Relaxed surfaces of CTh2H2 (P-3m1)

Miller indices refer to the conventional cell with roughly a = 3.8 Å, c = 6.3 Å. A slab's termination, or an adsorbate's site, needn't be the most stable one. Unless it was free, the lattice is the bulk crystal's, which may come from another functional.

A (0001) slab (2 C, 4 H and 4 Th atoms), relaxed in r2SCAN+D4:
10
Lattice="3.8043 0 0 -1.9021 3.2946 0 0 0 26.7385" pbc="T T F"
H 0 2.196 7.746
Th 1.902 1.098 8.801
C 0 0 10.178
Th 0 2.196 11.651
H 1.902 1.098 12.651
H 0 2.196 14.087
Th 1.902 1.098 15.088
C 0 0 16.56
Th 0 2.196 17.938
H 1.902 1.098 18.993
